Relaxed structures: Pm-3m BaMoO3(100) on Pm-3m ZrRh3(100)

1 cell of BaMoO3(100) on 1 of ZrRh3(100), with [001] along [010]; the film is strained by −2.7% and −2.7% in the plane and +2.3% along its normal. The learned potential PET-MAD placed the film on the substrate, for up to three pairs of terminations. DFT then relaxed up to 6 Å on each side of the interface, with the rest of the substrate held and the rest of the film rigid, and the same atoms of each slab alone.

The interface (3 Ba, 3 Mo, 9 O, 9 Rh and 3 Zr atoms), relaxed in r2SCAN+rVV10:
27
Lattice="3.9219 0 0 0 3.9219 0 0 0 35.84" pbc="T T F"
Rh 0.002 1.96 6.85
Rh 1.963 3.916 6.85
Zr 0.001 0.001 8.697
Rh 1.961 1.96 8.671
Rh 0.001 1.96 10.641
Rh 1.961 3.919 10.642
Rh 1.961 1.959 12.579
Zr 0 3.92 12.612
Rh 0 1.959 14.575
Rh 1.961 3.92 14.578
Zr 0 3.921 16.374
Rh 1.961 1.96 16.628
O 0 3.921 18.63
Mo 1.961 3.921 18.623
O 1.96 1.96 18.675
O 1.96 0 20.727
Ba 3.921 1.961 20.708
Mo 1.96 0 22.821
O 3.921 0 22.814
O 1.96 1.961 22.815
O 1.961 0.002 24.883
Ba 3.919 1.959 24.894
O 1.964 1.959 26.981
O 0.001 3.921 26.98
Mo 1.961 3.921 26.962
Ba 0.002 1.96 28.985
O 1.961 3.921 29.025

The slab of Pm-3m ZrRh3(100) alone (9 Rh and 3 Zr atoms), relaxed in r2SCAN+rVV10:
12
Lattice="3.9219 0 0 0 3.9219 0 0 0 23.04" pbc="T T F"
Rh 0.002 1.96 6.708
Rh 1.963 3.916 6.708
Rh 1.961 1.96 8.529
Zr 0.001 0.001 8.555
Rh 0.001 1.96 10.5
Rh 1.961 3.919 10.5
Rh 1.961 1.959 12.405
Zr 0 3.92 12.482
Rh 0.001 1.959 14.415
Rh 1.961 3.92 14.415
Rh 1.962 1.959 16.317
Zr 0 3.92 16.255

The strained slab of Pm-3m BaMoO3(100) alone (3 Ba, 3 Mo and 9 O atoms), relaxed in r2SCAN+rVV10:
15
Lattice="3.9219 0 0 0 3.9219 0 0 0 24" pbc="T T F"
O 3.92 0.001 6.821
O 1.958 1.962 6.821
Mo 1.959 0.002 6.901
Ba 3.919 1.962 8.794
O 1.958 0.001 8.896
Mo 1.958 0.002 10.965
O 3.919 0.002 10.954
O 1.958 1.963 10.954
O 1.959 0.004 13.007
Ba 3.917 1.961 13.018
Mo 1.96 0.001 15.086
O 3.921 0.001 15.104
O 1.962 1.961 15.105
O 1.96 0.001 17.149
Ba 0 1.962 17.109

The interface (3 Ba, 3 Mo, 9 O, 9 Rh and 3 Zr atoms), relaxed in r2SCAN+rVV10:
27
Lattice="3.9219 0 0 0 3.9219 0 0 0 35.84" pbc="T T F"
Rh 1.961 1.96 6.888
Zr 0.001 3.921 6.962
Rh 3.921 1.96 8.805
Rh 1.96 3.922 8.805
Zr 3.92 0.001 10.79
Rh 1.961 1.961 10.771
Rh 1.96 0 12.729
Rh 0 1.961 12.729
Rh 1.961 1.96 14.637
Zr 0 0 14.688
Rh 1.961 0.001 16.628
Rh 3.921 1.961 16.628
Mo 1.962 1.96 18.522
O 0.002 1.959 18.745
O 1.963 3.92 18.745
Ba 0.002 3.92 20.647
O 1.964 1.958 20.674
Mo 1.963 1.959 22.741
O 0.002 1.959 22.753
O 1.963 3.92 22.753
O 1.964 1.961 24.803
Ba 0 3.919 24.815
O 0.004 1.959 26.901
Mo 1.964 1.958 26.883
O 1.967 3.918 26.902
O 1.964 1.958 28.946
Ba 0.005 3.92 28.906

The slab of Pm-3m ZrRh3(100) alone (9 Rh and 3 Zr atoms), relaxed in r2SCAN+rVV10:
12
Lattice="3.9219 0 0 0 3.9219 0 0 0 23.04" pbc="T T F"
Rh 1.961 1.96 6.706
Zr 0.001 3.921 6.78
Rh 3.921 1.96 8.623
Rh 1.96 3.922 8.623
Zr 3.92 0.001 10.608
Rh 1.961 1.961 10.589
Rh 1.96 0 12.549
Rh 3.921 1.962 12.549
Zr 3.921 0.001 14.493
Rh 1.96 1.962 14.487
Rh 1.96 0 16.382
Rh 0 1.962 16.382

The interface (3 Ba, 3 Mo, 9 O, 9 Rh and 3 Zr atoms), relaxed in r2SCAN+rVV10:
27
Lattice="3.9219 0 0 0 3.9219 0 0 0 35.84" pbc="T T F"
Rh 0.002 1.96 6.751
Rh 1.963 3.916 6.751
Zr 0.001 0.001 8.598
Rh 1.961 1.96 8.572
Rh 0.001 1.96 10.542
Rh 1.961 3.919 10.543
Rh 1.962 1.959 12.439
Zr 0.001 3.92 12.539
Rh 0.001 1.959 14.459
Rh 1.962 3.921 14.459
Rh 1.962 1.96 16.23
Zr 0.001 3.921 16.533
O 0.002 3.921 18.679
Ba 1.963 1.961 18.934
Mo 0.002 0 20.896
O 1.963 0 20.917
O 0.002 1.961 20.917
O 0.002 0 23.02
Ba 1.963 1.961 22.97
Mo 0.002 0 25.061
O 1.964 0 25.082
O 0.005 1.96 25.083
O 0.003 3.919 27.147
Ba 1.961 1.96 27.177
Mo 0.002 0.002 29.111
O 0.004 1.96 29.198
O 1.963 3.921 29.196

The strained slab of Pm-3m BaMoO3(100) alone (3 Ba, 3 Mo and 9 O atoms), relaxed in r2SCAN+rVV10:
15
Lattice="3.9219 0 0 0 3.9219 0 0 0 24" pbc="T T F"
O 0.006 0.005 6.784
Ba 1.967 1.967 6.81
Mo 0.005 0.005 8.839
O 1.966 0.005 8.851
O 0.006 1.966 8.852
Ba 1.967 1.966 10.93
O 0.005 0.005 10.988
Mo 0.005 0.005 13.013
O 1.967 0.005 13.034
O 0.008 1.965 13.035
O 0.006 0.002 15.099
Ba 1.964 1.965 15.129
Mo 0.005 0.007 17.063
O 1.966 0.005 17.148
O 0.007 1.965 17.15
